Relaxed crystal structures

Li2Y3Au3 (P63/mcm), relaxed in r2SCAN:
{"group": "P6_3/mcm", "cell": {"a": 8.576, "c": 5.579}, "sites": [["Li", "4d", "1/3", "2/3", 0], ["Y", "6g", 0.2603, 0, 0.25], ["Au", "6g", 0.6064, 0, 0.25]]}

Li2Au3 (P4132), relaxed in r2SCAN:
{"group": "P4_132", "cell": {"a": 6.785}, "sites": [["Li", "8c", 0.0585, 0.0585, 0.0585], ["Au", "12d", 0.125, 0.1997, 0.4497]]}

Li2YAu4 (I4/mmm), relaxed in r2SCAN:
{"group": "I4/mmm", "cell": {"a": 6.992, "c": 5.219}, "sites": [["Y", "2a", 0, 0, 0], ["Li", "4d", 0, 0.5, 0.25], ["Au", "8h", 0.2987, 0.2987, 0]]}

Li3Au5 (Cmmm), relaxed in r2SCAN:
{"group": "Cmmm", "cell": {"a": 8.158, "b": 7.407, "c": 4.15}, "sites": [["Au", "2a", 0, 0, 0], ["Au", "4e", 0.25, 0.25, 0], ["Au", "4j", 0, 0.2846, 0.5], ["Li", "2b", 0.5, 0, 0], ["Li", "4h", 0.2276, 0, 0.5]]}

LiAu2 (Cmcm), relaxed in r2SCAN:
{"group": "Cmcm", "cell": {"a": 3.881, "b": 12.376, "c": 4.025}, "sites": [["Li", "4c", 0, 0.09, 0.25], ["Au", "4c", 0, 0.746, 0.25], ["Au", "4c", 0, 0.4228, 0.25]]}

Li3Au4 (R-3), relaxed in r2SCAN:
{"group": "R-3", "cell": {"a": 11.735, "c": 5.424}, "sites": [["Li", "18f", 0.2325, 0.0482, 0.3145], ["Au", "18f", 0.2495, 0.0488, 0.8169], ["Au", "3a", 0, 0, 0], ["Au", "3b", 0, 0, 0.5]]}

Li2Au3 (P4/m), relaxed in LDA:
{"group": "P4/m", "cell": {"a": 6.183, "c": 3.886}, "sites": [["Li", "4j", 0.1956, 0.3933, 0], ["Au", "1a", 0, 0, 0], ["Au", "1d", 0.5, 0.5, 0.5], ["Au", "4k", 0.1052, 0.6932, 0.5]]}

LiYAu4 (F-43m), relaxed in LDA:
{"group": "F-43m", "cell": {"a": 7.647}, "sites": [["Y", "4a", 0, 0, 0], ["Li", "4c", 0.25, 0.25, 0.25], ["Au", "16e", 0.6245, 0.6245, 0.6245]]}

Li5Au4 (P-3m1), relaxed in LDA:
{"group": "P-3m1", "cell": {"a": 4.243, "c": 7.953}, "sites": [["Li", "1a", 0, 0, 0], ["Au", "2d", "1/3", "2/3", 0.116], ["Li", "2d", "1/3", "2/3", 0.79], ["Au", "2c", 0, 0, 0.3272], ["Li", "2d", "1/3", "2/3", 0.4481]]}

Li3YAu12 (Im-3m), relaxed in r2SCAN:
{"group": "Im-3m", "cell": {"a": 8.208}, "sites": [["Y", "2a", 0, 0, 0], ["Li", "6b", 0, 0.5, 0.5], ["Au", "24h", 0, 0.2546, 0.2546]]}

Li15Au17 (Fm-3m), relaxed in r2SCAN:
{"group": "Fm-3m", "cell": {"a": 12.448}, "sites": [["Au", "4a", 0, 0, 0], ["Li", "4b", 0.5, 0.5, 0.5], ["Li", "8c", 0.25, 0.25, 0.25], ["Li", "24d", 0, 0.25, 0.25], ["Li", "24e", 0.2462, 0, 0], ["Au", "32f", 0.1299, 0.1299, 0.1299], ["Au", "32f", 0.3758, 0.3758, 0.3758]]}

Li26YAu27 (Pm-3m), relaxed in r2SCAN:
{"group": "Pm-3m", "cell": {"a": 9.383}, "sites": [["Y", "1a", 0, 0, 0], ["Li", "6e", 0.3407, 0, 0], ["Li", "12i", 0, 0.3348, 0.3348], ["Li", "8g", 0.3391, 0.3391, 0.3391], ["Au", "8g", 0.1774, 0.1774, 0.1774], ["Au", "12j", 0.5, 0.1701, 0.1701], ["Au", "6f", 0.1653, 0.5, 0.5], ["Au", "1b", 0.5, 0.5, 0.5]]}
